Relaxed point defects in Ca3SbBO3 (P63/mmc)

Each is one defect in a periodic cell, named by the atoms that it adds and removes. Nearby atoms may have rearranged, and its site needn't be the most stable one. Unless it was free, the lattice is the bulk crystal's, which may come from another functional.

One interstitial N atom (B8Ca24NO24Sb8, charge +1), loosely relaxed in r2SCAN:
65
Lattice="10.2646 0 0 5.1323 8.8894 0 0 0 12.7817" pbc="T T T"
Sb 7.721 4.51 0.018
Sb 12.812 4.512 0.032
N 5.174 1.406 0.773
Ca 2.68 1.63 1.521
Ca 7.573 1.65 1.5
Ca 5.141 5.986 1.493
Ca 10.241 5.812 1.587
Ca 5.132 0.129 3.09
O 7.793 8.834 3.109
O 12.735 8.836 3.093
Ca 10.256 0.073 3.156
O 9.069 2.282 3.22
O 11.453 2.279 3.218
O 5.129 4.445 3.245
O 8.871 6.71 3.242
O 11.648 6.717 3.206
O 6.498 6.831 3.209
O 14.022 6.828 3.201
B 7.721 7.46 3.185
B 12.802 7.463 3.166
O 3.93 2.402 3.343
B 10.261 2.964 3.26
B 5.129 3.069 3.314
O 10.263 4.336 3.329
Ca 7.676 4.502 3.294
Ca 12.849 4.51 3.28
O 6.327 2.401 3.356
Ca 2.57 1.487 4.972
Ca 7.692 1.482 4.969
Ca 5.13 6.027 4.97
Ca 10.267 5.99 4.99
Sb 5.132 0.007 6.353
Sb 10.264 0.039 6.365
Sb 2.583 4.442 6.442
Sb 7.682 4.442 6.438
Ca 10.267 2.989 7.824
Ca 7.689 7.372 7.794
Ca 12.838 7.37 7.801
Ca 5.133 2.926 7.885
Ca 10.266 0.039 9.506
O 3.944 6.538 9.519
O 6.316 6.538 9.506
Ca 10.26 8.831 9.486
O 2.523 0.067 9.554
O 7.752 0.069 9.556
B 2.559 1.442 9.6
B 7.714 1.444 9.594
O 1.385 2.161 9.58
O 8.887 2.161 9.574
Ca 2.595 4.375 9.597
Ca 7.678 4.379 9.588
O 5.133 4.478 9.645
O 10.268 4.538 9.601
B 5.131 5.846 9.552
B 10.265 5.911 9.587
O 9.074 6.603 9.574
O 11.452 6.608 9.588
O 3.767 2.094 9.67
O 6.506 2.095 9.659
Ca 7.568 7.32 11.221
Ca 12.95 7.34 11.222
Ca 10.262 2.966 11.329
Ca 5.157 2.832 11.479
Sb 10.275 0.043 12.743
Sb 10.211 8.485 12.678

One interstitial N atom (B8Ca24NO24Sb8, charge -2, atomic moments summing to 0.4 μB), loosely relaxed in r2SCAN:
65
Lattice="10.2646 0 0 5.1323 8.8894 0 0 0 12.7817" pbc="T T T"
Sb 7.71 4.481 0.012
Sb 12.807 4.474 0.008
N 5.141 1.573 0.95
Ca 2.826 1.534 1.379
Ca 7.453 1.534 1.392
Ca 5.127 5.96 1.441
Ca 10.264 5.893 1.465
Ca 5.13 0.171 3.018
Ca 10.273 0.094 3.1
O 7.792 8.817 3.145
O 9.071 2.271 3.22
O 11.458 2.279 3.227
B 10.262 2.957 3.233
O 5.125 4.433 3.202
Ca 7.708 4.436 3.22
Ca 12.811 4.427 3.221
O 8.859 6.679 3.219
O 11.67 6.672 3.212
O 6.49 6.825 3.177
O 14.038 6.831 3.175
B 7.719 7.443 3.174
B 12.806 7.443 3.174
O 12.724 8.816 3.151
B 5.13 3.057 3.318
O 10.256 4.333 3.257
O 3.927 2.404 3.411
O 6.336 2.412 3.418
Ca 5.127 6.007 4.91
Ca 10.265 5.986 4.934
Ca 2.571 1.465 4.952
Ca 7.693 1.465 4.953
Sb 10.264 0.02 6.38
Sb 2.573 4.445 6.417
Sb 7.688 4.45 6.417
Sb 10.265 8.887 6.371
Ca 7.695 7.383 7.83
Ca 12.837 7.383 7.828
Ca 5.135 2.925 7.906
Ca 10.264 2.99 7.869
O 2.521 0.088 9.539
O 7.744 0.086 9.542
O 9.072 6.598 9.521
O 11.459 6.594 9.515
B 2.559 1.461 9.593
B 7.707 1.459 9.597
O 3.76 2.123 9.639
O 6.508 2.124 9.644
O 1.382 2.177 9.596
O 8.886 2.172 9.599
Ca 2.631 4.403 9.644
Ca 7.634 4.405 9.637
O 5.134 4.521 9.59
O 10.262 4.54 9.61
B 5.133 5.891 9.575
B 10.265 5.913 9.565
O 3.944 6.582 9.567
O 6.321 6.582 9.568
Ca 10.268 8.841 9.57
Ca 5.13 8.886 9.589
Ca 7.699 7.384 11.329
Ca 12.828 7.374 11.332
Ca 10.267 2.988 11.37
Ca 5.127 2.731 11.649
Sb 10.264 8.51 12.648
Sb 10.258 0.038 12.736

One interstitial N atom (B8Ca24NO24Sb8, atomic moments summing to 0.5 μB), loosely relaxed in r2SCAN:
65
Lattice="10.2646 0 0 5.1323 8.8894 0 0 0 12.7817" pbc="T T T"
Sb 7.709 4.498 0.024
Sb 12.815 4.492 0.025
N 5.172 1.407 0.833
Ca 2.721 1.608 1.476
Ca 7.551 1.624 1.472
Ca 10.253 5.809 1.539
Ca 5.13 5.974 1.468
Ca 5.132 0.125 3.07
Ca 10.263 0.072 3.128
O 7.8 8.825 3.108
O 12.72 8.828 3.105
O 9.073 2.27 3.215
O 11.459 2.275 3.21
B 10.264 2.954 3.246
O 5.126 4.441 3.236
O 8.866 6.694 3.222
O 11.653 6.698 3.2
O 6.494 6.83 3.197
O 14.026 6.832 3.194
B 7.721 7.451 3.173
B 12.8 7.454 3.165
B 5.13 3.066 3.315
O 10.26 4.328 3.305
Ca 7.683 4.487 3.269
Ca 12.837 4.485 3.252
O 3.932 2.398 3.353
O 6.33 2.404 3.365
Ca 2.569 1.475 4.963
Ca 7.694 1.476 4.966
Ca 5.127 6.025 4.957
Ca 10.262 5.983 4.97
Sb 5.132 0.003 6.365
Sb 10.263 0.034 6.369
Sb 2.581 4.446 6.428
Sb 7.683 4.447 6.423
Ca 10.265 2.997 7.836
Ca 7.69 7.375 7.81
Ca 12.841 7.376 7.813
Ca 5.138 2.936 7.887
Ca 10.265 0.036 9.527
O 3.944 6.549 9.539
O 6.317 6.552 9.532
Ca 10.264 8.844 9.493
O 2.516 0.078 9.55
O 7.754 0.076 9.554
B 2.559 1.452 9.596
B 7.712 1.45 9.597
O 1.388 2.175 9.582
O 8.885 2.17 9.581
Ca 2.604 4.387 9.637
Ca 7.67 4.39 9.618
O 5.135 4.489 9.639
O 10.262 4.548 9.607
B 5.132 5.858 9.567
B 10.264 5.92 9.593
O 9.076 6.617 9.584
O 11.454 6.613 9.586
O 3.77 2.1 9.659
O 6.504 2.101 9.661
Ca 10.268 2.974 11.347
Ca 7.587 7.349 11.264
Ca 12.928 7.353 11.266
Ca 5.144 2.822 11.523
Sb 10.227 8.506 12.642
Sb 10.258 0.042 12.747

One interstitial P atom (B8Ca24O24PSb8, charge -3), relaxed in r2SCAN:
65
Lattice="10.2646 0 0 5.1323 8.8894 0 0 0 12.7817" pbc="T T T"
P 5.2 2.638 1.171
Ca 7.66 1.488 1.401
Ca 2.673 1.566 1.432
Ca 5.131 5.649 1.454
Ca 10.258 5.907 1.474
Ca 5.121 0.258 3.137
Ca 5.173 8.84 3.078
O 9.064 2.209 3.186
O 11.44 2.255 3.211
B 10.24 2.922 3.213
B 5.115 2.993 3.165
Ca 7.613 4.337 3.243
O 11.7 6.597 3.226
O 6.502 6.75 3.176
O 8.876 6.687 3.219
O 14.061 6.81 3.173
B 7.712 7.402 3.176
B 12.815 7.393 3.178
O 7.736 8.781 3.157
O 12.707 8.766 3.156
O 10.21 4.291 3.254
Ca 2.611 4.372 3.261
O 5.092 4.423 3.428
O 3.875 2.349 3.581
O 6.315 2.359 3.688
Ca 10.252 5.944 4.908
Ca 2.53 1.439 4.994
Ca 7.719 1.411 4.986
Ca 5.13 5.981 4.958
Sb 7.727 4.461 6.442
Sb 12.798 4.457 6.438
Sb 10.258 8.833 6.406
Sb 5.135 8.882 6.407
Ca 5.14 2.942 7.816
Ca 10.262 2.975 7.838
Ca 7.716 7.383 7.828
Ca 12.822 7.385 7.83
O 2.555 0.09 9.547
B 2.565 1.465 9.547
O 6.518 2.146 9.54
O 3.752 2.15 9.528
O 10.269 4.534 9.543
B 10.27 5.909 9.533
O 9.079 6.591 9.502
O 11.465 6.587 9.506
O 7.718 0.089 9.552
B 7.708 1.463 9.555
O 1.373 2.151 9.561
O 8.897 2.151 9.57
Ca 2.561 4.436 9.609
Ca 7.701 4.439 9.606
O 5.136 4.534 9.554
B 5.138 5.907 9.559
O 3.95 6.596 9.56
O 6.327 6.595 9.56
Ca 10.27 8.839 9.583
Ca 5.138 8.873 9.609
Ca 5.127 2.914 11.345
Ca 10.268 2.985 11.349
Ca 7.732 7.376 11.342
Ca 12.812 7.368 11.345
Sb 10.272 8.55 12.636
Sb 7.864 4.535 12.715
Sb 12.657 4.523 12.719
Sb 5.147 8.869 12.746

One interstitial P atom (B8Ca24O24PSb8, charge -1), loosely relaxed in r2SCAN:
65
Lattice="10.2646 0 0 5.1323 8.8894 0 0 0 12.7817" pbc="T T T"
Ca 2.591 1.469 1.405
Ca 7.69 1.544 1.385
Ca 5.17 5.934 1.381
Ca 10.242 5.959 1.358
O 9.144 2.273 2.945
O 10.405 4.334 2.887
B 10.322 2.97 3.011
O 11.625 6.821 3.045
O 13.996 6.761 3.032
Ca 10.249 0.057 3.127
O 3.97 2.283 3.148
O 11.5 2.251 3.149
Ca 2.565 4.422 3.098
O 5.099 4.373 3.091
O 6.49 6.79 3.128
B 12.828 7.478 3.057
O 12.86 8.849 3.121
Ca 5.167 0.078 3.175
O 6.346 2.334 3.191
B 5.146 3.006 3.153
O 8.873 6.688 3.176
B 7.709 7.421 3.156
O 7.769 8.796 3.155
Ca 7.772 4.481 3.289
Ca 5 6.019 4.813
Ca 10.415 6.033 4.845
Ca 2.559 1.496 4.908
Ca 7.769 1.568 4.943
P 9.185 3.841 5.692
Sb 2.644 4.443 6.346
Sb 5.132 8.829 6.367
Sb 10.264 8.871 6.373
Sb 6.964 4.593 6.526
Ca 7.661 7.393 7.813
Ca 12.843 7.386 7.808
Ca 4.993 2.846 7.884
Ca 10.37 2.861 7.871
Ca 7.653 4.393 9.549
O 9.047 6.529 9.529
O 2.589 0.045 9.603
O 7.732 0.081 9.572
B 7.679 1.457 9.583
O 6.46 2.09 9.609
O 8.84 2.192 9.571
O 5.102 4.516 9.642
O 10.321 4.515 9.57
Ca 12.829 4.451 9.586
B 5.106 5.888 9.607
B 10.262 5.886 9.552
O 3.908 6.57 9.58
O 6.283 6.596 9.613
O 11.427 6.623 9.57
Ca 5.121 8.833 9.569
Ca 10.262 8.832 9.585
B 2.552 1.416 9.659
O 1.349 2.069 9.673
O 3.72 2.132 9.67
Ca 10.245 2.955 11.333
Ca 7.693 7.348 11.313
Ca 12.827 7.396 11.324
Ca 5.124 2.946 11.357
Sb 0.004 -0.001 12.735
Sb 2.574 4.44 12.738
Sb 5.126 0.003 12.765
Sb 7.689 4.45 12.756

One interstitial P atom (B8Ca24O24PSb8, charge +1), relaxed in r2SCAN:
65
Lattice="10.2646 0 0 5.1323 8.8894 0 0 0 12.7817" pbc="T T T"
Sb 2.583 4.474 -0.001
Ca 7.592 1.459 1.262
Ca 2.524 1.458 1.367
Ca 5.112 5.943 1.388
Ca 10.233 5.937 1.373
O 9.041 2.22 2.775
O 6.275 2.35 3.049
B 10.189 2.937 3.027
O 12.655 8.765 3.041
Ca 10.195 0.073 3.074
O 3.899 2.219 3.12
O 11.416 2.29 3.088
B 5.052 2.97 3.091
O 4.979 4.341 3.118
O 10.16 4.323 3.067
Ca 7.701 4.389 3.084
Ca 12.765 4.407 3.108
O 11.663 6.604 3.128
O 14.039 6.838 3.124
B 12.784 7.398 3.094
Ca 10.147 8.858 3.112
O 6.53 6.619 3.19
O 8.902 6.772 3.17
B 7.668 7.386 3.177
O 7.583 8.762 3.171
Ca 7.486 1.4 4.726
Ca 5.053 5.913 4.792
Ca 2.509 1.54 4.874
Ca 10.294 5.866 4.868
P 9.738 2.739 5.65
Sb 10.211 8.878 6.343
Sb 10.091 0.202 6.379
Sb 7.71 4.269 6.39
Sb 2.684 4.519 6.395
Ca 12.786 7.438 7.847
Ca 5.112 2.94 7.854
Ca 7.777 7.487 7.863
Ca 10.456 3.115 8.141
O 6.348 6.615 9.441
B 5.147 5.952 9.528
Ca 5.173 0.042 9.587
Ca 10.248 0.039 9.622
O 2.52 0.143 9.568
O 7.714 0.15 9.581
B 7.738 1.526 9.607
O 3.827 2.135 9.611
O 6.556 2.228 9.583
Ca 7.701 4.45 9.628
O 5.125 4.577 9.581
O 3.969 6.663 9.566
O 9.1 6.7 9.57
O 11.481 6.662 9.61
B 2.606 1.51 9.661
O 8.939 2.194 9.659
Ca 2.658 4.528 9.662
B 10.279 6.001 9.661
O 1.464 2.258 9.777
O 10.252 4.638 9.777
Ca 7.679 7.428 11.308
Ca 12.846 7.445 11.349
Ca 5.152 2.985 11.351
Ca 10.273 3 11.464
Sb 7.649 4.501 12.745
Sb 5.125 8.86 12.736
Sb 10.211 8.88 12.731

One interstitial P atom (B8Ca24O24PSb8, charge +3), relaxed in r2SCAN:
65
Lattice="10.2646 0 0 5.1323 8.8894 0 0 0 12.7817" pbc="T T T"
Sb 5.13 8.869 0.056
P 5.139 2.952 0.769
Ca 2.466 1.414 1.619
Ca 7.773 1.406 1.622
Ca 10.255 5.896 1.62
Ca 5.137 5.997 1.623
O 10.212 4.307 3.167
O 11.654 6.649 3.168
O 8.896 6.723 3.165
Ca 5.119 0.052 3.324
O 9.075 2.224 3.304
O 11.453 2.281 3.297
B 5.128 2.942 3.345
B 10.248 2.934 3.265
Ca 2.622 4.39 3.333
Ca 7.641 4.385 3.337
O 6.521 6.686 3.301
O 14.026 6.715 3.297
B 7.696 7.39 3.264
B 12.823 7.372 3.26
O 12.782 8.743 3.29
O 7.683 8.761 3.299
Ca 5.124 8.86 3.342
O 3.931 2.245 3.367
O 6.327 2.253 3.378
O 5.123 4.326 3.384
Ca 10.26 5.902 4.986
Ca 7.716 1.435 5.075
Ca 2.532 1.452 5.072
Ca 5.134 5.934 5.078
Sb 7.756 4.456 6.392
Sb 12.772 4.466 6.389
Sb 10.262 8.802 6.384
Sb 5.132 8.87 6.432
Ca 5.135 2.948 7.57
Ca 10.269 2.959 7.791
Ca 7.712 7.385 7.793
Ca 12.823 7.388 7.797
O 3.737 2.139 9.308
O 6.544 2.145 9.3
O 5.132 4.571 9.304
O 2.569 0.087 9.549
O 7.704 0.089 9.55
B 2.557 1.457 9.458
B 7.721 1.459 9.455
O 1.375 2.149 9.547
O 8.905 2.147 9.546
Ca 7.743 4.45 9.467
Ca 12.801 4.444 9.46
B 5.137 5.933 9.457
O 3.948 6.612 9.55
O 6.331 6.605 9.546
Ca 10.265 8.834 9.46
Ca 5.136 8.873 9.51
O 10.27 4.532 9.73
B 10.271 5.909 9.733
O 9.078 6.598 9.735
O 11.463 6.597 9.741
Ca 5.146 2.951 10.791
Ca 10.269 2.794 11.26
Ca 7.573 7.465 11.261
Ca 12.963 7.469 11.266
Sb 5.099 0.361 12.754
Sb 2.878 4.214 12.762
Sb 7.42 4.253 12.778

One interstitial P atom (B8Ca24O24PSb8, charge -2, atomic moments summing to 0.4 μB), loosely relaxed in r2SCAN:
65
Lattice="10.2646 0 0 5.1323 8.8894 0 0 0 12.7817" pbc="T T T"
P 5.27 2.218 1.064
Ca 7.8 1.428 1.399
Ca 5.134 5.808 1.418
Ca 2.633 1.549 1.473
Ca 10.254 5.896 1.499
Ca 5.146 0.149 3.167
O 9.058 2.222 3.216
O 11.432 2.27 3.242
B 5.102 2.928 3.189
B 10.234 2.936 3.237
Ca 7.615 4.324 3.231
Ca 2.585 4.385 3.239
O 5.089 4.367 3.187
O 11.701 6.62 3.238
O 6.529 6.702 3.187
O 8.913 6.747 3.238
O 14.071 6.793 3.176
B 7.716 7.404 3.198
B 12.832 7.394 3.192
O 7.678 8.782 3.189
O 12.742 8.768 3.175
Ca 5.192 8.855 3.152
O 10.201 4.307 3.255
O 3.845 2.345 3.519
O 6.279 2.366 3.736
Ca 5.133 5.904 4.907
Ca 10.255 5.935 4.935
Ca 7.723 1.416 5.014
Ca 2.534 1.45 5.013
Sb 7.72 4.465 6.431
Sb 12.816 4.458 6.431
Sb 10.256 8.842 6.406
Sb 5.134 8.858 6.399
Ca 5.142 2.953 7.805
Ca 10.257 2.976 7.832
Ca 7.705 7.394 7.822
Ca 12.818 7.399 7.824
O 2.552 0.109 9.549
O 3.749 2.167 9.535
O 5.128 4.56 9.522
B 5.128 5.932 9.542
B 10.263 5.925 9.547
O 9.072 6.607 9.524
O 11.457 6.605 9.532
Ca 10.264 0.003 9.584
O 7.71 0.104 9.569
B 2.559 1.482 9.551
B 7.703 1.479 9.57
O 1.369 2.173 9.566
O 6.514 2.165 9.558
O 8.894 2.167 9.579
Ca 12.819 4.449 9.589
Ca 7.701 4.459 9.585
O 10.263 4.549 9.552
O 3.938 6.619 9.558
O 6.316 6.618 9.553
Ca 10.26 8.868 9.581
Ca 5.119 2.983 11.3
Ca 10.27 3 11.344
Ca 7.707 7.394 11.325
Ca 12.815 7.382 11.335
Sb 7.809 4.533 12.745
Sb 12.713 4.516 12.74
Sb 10.248 8.572 12.688
Sb 5.17 8.873 12.755

One interstitial P atom (B8Ca24O24PSb8, atomic moments summing to 0.5 μB), loosely relaxed in r2SCAN:
65
Lattice="10.2646 0 0 5.1323 8.8894 0 0 0 12.7817" pbc="T T T"
Ca 10.252 5.932 1.348
Ca 2.592 1.459 1.378
Ca 7.674 1.528 1.37
Ca 5.152 5.921 1.363
O 10.306 4.308 2.925
O 9.148 2.19 2.976
B 10.299 2.94 3.022
O 14.054 6.871 3.008
B 12.816 7.456 3.044
Ca 0.033 0.04 3.089
Ca 5.114 0.014 3.144
O 3.995 2.196 3.136
O 11.51 2.282 3.136
B 5.12 2.995 3.142
O 4.979 4.359 3.086
Ca 12.784 4.397 3.077
O 6.541 6.666 3.132
O 11.688 6.676 3.066
O 7.669 8.765 3.139
O 12.706 8.823 3.092
O 6.368 2.415 3.184
O 8.924 6.741 3.19
B 7.707 7.389 3.155
Ca 7.76 4.462 3.251
Ca 7.715 1.465 4.841
Ca 4.958 6.011 4.762
Ca 10.41 5.989 4.847
Ca 2.571 1.482 4.889
P 9.112 3.756 5.748
Sb 2.631 4.439 6.359
Sb 5.136 8.859 6.359
Sb 10.271 8.877 6.377
Sb 6.987 4.687 6.518
Ca 12.839 7.395 7.817
Ca 5.004 2.87 7.904
Ca 10.427 2.883 7.926
Ca 7.686 7.473 7.872
O 9.084 6.629 9.549
O 2.504 0.083 9.629
O 7.681 0.094 9.575
B 7.71 1.472 9.573
O 8.913 2.134 9.57
O 6.532 2.179 9.575
Ca 7.688 4.417 9.579
O 5.075 4.534 9.631
O 10.233 4.546 9.573
Ca 12.839 4.486 9.611
B 5.118 5.907 9.603
B 10.26 5.918 9.566
O 3.938 6.621 9.578
O 6.314 6.581 9.608
O 11.464 6.586 9.578
Ca 5.109 8.843 9.6
Ca 10.299 8.853 9.598
B 2.578 1.452 9.68
O 3.8 2.071 9.671
O 1.434 2.2 9.699
Ca 7.69 7.377 11.337
Ca 12.834 7.403 11.341
Ca 5.148 2.958 11.355
Ca 10.258 2.967 11.355
Sb 0.003 0.001 12.729
Sb 2.576 4.439 12.73
Sb 10.265 8.881 12.746
Sb 7.696 4.453 12.756

One interstitial P atom (B8Ca24O24PSb8, charge +2, atomic moments summing to 0.5 μB), loosely relaxed in r2SCAN:
65
Lattice="10.2646 0 0 5.1323 8.8894 0 0 0 12.7817" pbc="T T T"
Sb 2.588 4.477 0.004
Ca 2.535 1.464 1.338
Ca 7.604 1.471 1.277
Ca 10.244 5.942 1.344
Ca 5.109 5.945 1.379
O 9.034 2.22 2.893
Ca 10.216 0.07 3.047
B 10.201 2.945 3.036
O 12.653 8.774 3.046
O 3.909 2.219 3.102
O 11.423 2.293 3.063
O 6.284 2.367 3.057
B 5.056 2.977 3.09
O 4.972 4.348 3.129
O 10.166 4.328 3.051
Ca 7.709 4.411 3.052
Ca 12.755 4.401 3.084
O 11.675 6.607 3.11
O 8.906 6.776 3.143
O 14.049 6.857 3.14
B 12.79 7.408 3.093
Ca 10.15 8.863 3.072
O 6.534 6.618 3.201
B 7.671 7.388 3.163
O 7.586 8.762 3.15
Ca 7.463 1.391 4.722
Ca 2.552 1.515 4.837
Ca 5.044 5.91 4.772
Ca 10.297 5.924 4.83
P 9.85 2.771 5.637
Sb 10.215 8.88 6.33
Sb 10.096 0.269 6.364
Sb 7.801 4.226 6.372
Sb 2.62 4.485 6.386
Ca 5.103 2.904 7.869
Ca 12.749 7.442 7.864
Ca 7.79 7.495 7.879
Ca 10.43 3.098 8.22
O 6.343 6.605 9.425
O 5.115 4.569 9.547
B 5.14 5.946 9.503
O 3.963 6.66 9.533
Ca 5.169 0.038 9.618
Ca 10.234 0.024 9.644
O 2.497 0.137 9.57
O 7.703 0.141 9.585
B 7.726 1.516 9.618
O 3.82 2.122 9.619
O 6.549 2.225 9.587
Ca 7.681 4.445 9.65
O 9.091 6.701 9.577
O 11.472 6.651 9.62
B 2.596 1.504 9.672
O 8.929 2.182 9.678
Ca 2.654 4.524 9.686
B 10.267 5.998 9.675
O 1.459 2.257 9.797
O 10.229 4.635 9.796
Ca 7.673 7.425 11.321
Ca 5.139 2.982 11.361
Ca 12.839 7.435 11.36
Ca 10.272 3 11.498
Sb 7.649 4.495 12.726
Sb 5.12 8.867 12.738
Sb 10.214 8.882 12.733

One interstitial F atom (B8Ca24FO24Sb8, charge -1), loosely relaxed in r2SCAN:
65
Lattice="10.2646 0 0 5.1323 8.8894 0 0 0 12.7817" pbc="T T T"
F 4.915 2.746 0.915
Ca 7.543 1.528 1.416
Ca 2.834 1.617 1.401
Ca 5.108 5.825 1.419
Ca 10.244 5.89 1.447
Ca 0.043 0.034 3.073
O 9.08 2.246 3.139
O 11.47 2.273 3.143
O 6.499 6.74 3.144
O 7.729 8.789 3.14
O 12.787 8.776 3.149
B 10.268 2.942 3.162
O 10.249 4.318 3.222
Ca 7.694 4.437 3.192
Ca 12.805 4.446 3.22
O 8.877 6.704 3.225
O 11.634 6.698 3.232
O 14.012 6.723 3.155
B 7.698 7.414 3.164
B 12.818 7.402 3.174
Ca 10.259 8.837 3.218
O 6.331 2.291 3.284
B 5.135 2.973 3.267
O 5.135 4.351 3.256
O 3.947 2.289 3.361
Ca 2.544 1.463 4.941
Ca 7.719 1.455 4.924
Ca 5.124 5.96 4.92
Ca 10.255 5.904 4.961
Sb 2.567 4.436 6.396
Sb 7.685 4.435 6.391
Sb 5.132 8.887 6.351
Sb 10.262 8.879 6.402
Ca 10.261 2.96 7.839
Ca 7.697 7.395 7.835
Ca 12.832 7.399 7.826
Ca 5.129 2.954 7.879
O 11.454 6.604 9.534
O 2.56 0.097 9.568
O 7.703 0.1 9.561
B 2.564 1.472 9.587
B 7.694 1.474 9.587
O 1.374 2.161 9.57
O 3.754 2.157 9.619
O 6.502 2.158 9.621
O 8.882 2.166 9.575
Ca 2.566 4.438 9.609
Ca 7.681 4.428 9.604
O 5.128 4.537 9.623
O 10.261 4.542 9.562
B 5.13 5.91 9.587
B 10.263 5.918 9.555
O 3.944 6.604 9.563
O 6.322 6.596 9.573
O 9.072 6.603 9.551
Ca 5.13 8.881 9.585
Ca 10.267 8.873 9.61
Ca 10.264 2.964 11.342
Ca 7.702 7.397 11.338
Ca 12.828 7.398 11.328
Ca 5.107 2.933 11.472
Sb 0.003 0.003 12.759
Sb 7.753 4.477 12.765
Sb 12.689 4.548 12.752
Sb 10.28 8.657 12.752

One interstitial F atom (B8Ca24FO24Sb8, charge +1), relaxed in r2SCAN:
65
Lattice="10.2646 0 0 5.1323 8.8894 0 0 0 12.7817" pbc="T T T"
Sb 2.897 4.466 0.038
Sb 10.269 8.839 0.035
Sb 10.258 0.03 0.061
F 10.882 4.345 0.116
Sb 7.432 4.444 0.052
Ca 2.598 1.443 1.528
Ca 7.657 1.471 1.52
Ca 10.2 5.969 1.53
Ca 5.16 6.066 1.635
O 9.073 2.272 3.244
O 11.461 2.315 3.209
B 10.254 2.979 3.221
O 10.233 4.352 3.218
O 11.637 6.704 3.239
Ca 5.135 0.022 3.275
Ca 10.245 0.063 3.294
O 3.939 2.295 3.269
O 6.32 2.313 3.274
B 5.124 2.993 3.28
O 5.112 4.37 3.301
Ca 7.673 4.434 3.303
Ca 2.582 4.457 3.312
O 8.878 6.739 3.28
O 6.503 6.755 3.337
O 14.014 6.765 3.317
B 7.695 7.433 3.308
B 12.808 7.423 3.279
O 7.7 8.807 3.283
O 12.782 8.798 3.276
Ca 2.561 1.497 5.019
Ca 7.684 1.489 5.024
Ca 10.255 5.921 5.007
Ca 5.123 5.954 5.061
Sb 10.26 0.02 6.436
Sb 7.695 4.439 6.432
Sb 12.811 4.444 6.431
Sb 10.256 8.865 6.419
Ca 5.115 2.928 7.82
Ca 10.258 2.962 7.871
Ca 7.689 7.394 7.852
Ca 12.828 7.386 7.858
O 6.482 2.097 9.538
O 2.539 0.082 9.612
O 7.734 0.079 9.588
B 2.543 1.457 9.609
B 7.692 1.451 9.56
O 3.734 2.138 9.57
O 8.855 2.178 9.582
Ca 2.575 4.427 9.561
O 5.13 4.51 9.589
Ca 7.666 4.451 9.582
B 5.128 5.887 9.599
O 3.935 6.572 9.607
O 6.316 6.581 9.599
O 9.065 6.585 9.635
Ca 10.243 8.818 9.579
Ca 5.138 8.853 9.598
O 1.358 2.153 9.655
O 10.271 4.531 9.675
B 10.262 5.905 9.658
O 11.453 6.596 9.661
Ca 5.16 2.812 11.25
Ca 10.17 2.897 11.339
Ca 12.862 7.449 11.34
Ca 7.664 7.405 11.353

One interstitial F atom (B8Ca24FO24Sb8, atomic moments summing to 0.5 μB), relaxed in r2SCAN:
65
Lattice="10.2646 0 0 5.1323 8.8894 0 0 0 12.7817" pbc="T T T"
Sb 10.259 0 0.042
Sb 2.853 4.477 0.027
Sb 7.424 4.479 0.024
Sb 10.266 8.843 0.035
F 10.303 3.867 0.573
Ca 2.565 1.502 1.485
Ca 7.694 1.503 1.482
Ca 10.263 5.865 1.496
Ca 5.135 6.014 1.564
Ca 10.262 0.045 3.246
O 3.946 2.291 3.24
O 6.327 2.311 3.242
O 9.08 2.277 3.224
O 11.463 2.313 3.228
O 8.891 6.739 3.239
O 11.649 6.708 3.238
O 7.701 8.804 3.237
O 12.794 8.8 3.238
Ca 10.263 8.882 3.217
B 5.131 2.989 3.255
B 10.261 2.985 3.251
O 5.119 4.364 3.295
O 10.239 4.354 3.333
Ca 2.581 4.458 3.266
Ca 7.686 4.461 3.259
O 6.512 6.744 3.293
O 14.027 6.766 3.292
B 7.703 7.428 3.256
B 12.821 7.425 3.256
Ca 2.571 1.495 4.984
Ca 7.69 1.493 4.983
Ca 10.262 5.94 5.005
Ca 5.133 5.951 5.03
Sb 10.265 0.025 6.425
Sb 7.702 4.448 6.431
Sb 12.828 4.449 6.431
Sb 10.264 8.886 6.411
Ca 5.135 2.948 7.838
Ca 10.265 2.973 7.886
Ca 7.697 7.404 7.865
Ca 12.838 7.404 7.863
O 2.559 0.095 9.614
O 7.737 0.095 9.608
B 2.561 1.47 9.604
B 7.707 1.47 9.597
O 6.501 2.127 9.575
O 1.375 2.162 9.624
O 3.753 2.152 9.58
O 8.879 2.184 9.617
Ca 2.586 4.438 9.611
Ca 7.682 4.443 9.608
O 5.146 4.531 9.576
B 5.136 5.906 9.599
B 10.269 5.925 9.639
O 3.941 6.586 9.604
O 6.32 6.604 9.605
O 9.072 6.604 9.629
O 11.455 6.622 9.627
Ca 5.136 8.888 9.615
Ca 10.265 8.854 9.601
O 10.279 4.552 9.663
Ca 5.14 2.876 11.306
Ca 10.256 2.944 11.391
Ca 7.674 7.411 11.367
Ca 12.859 7.416 11.362
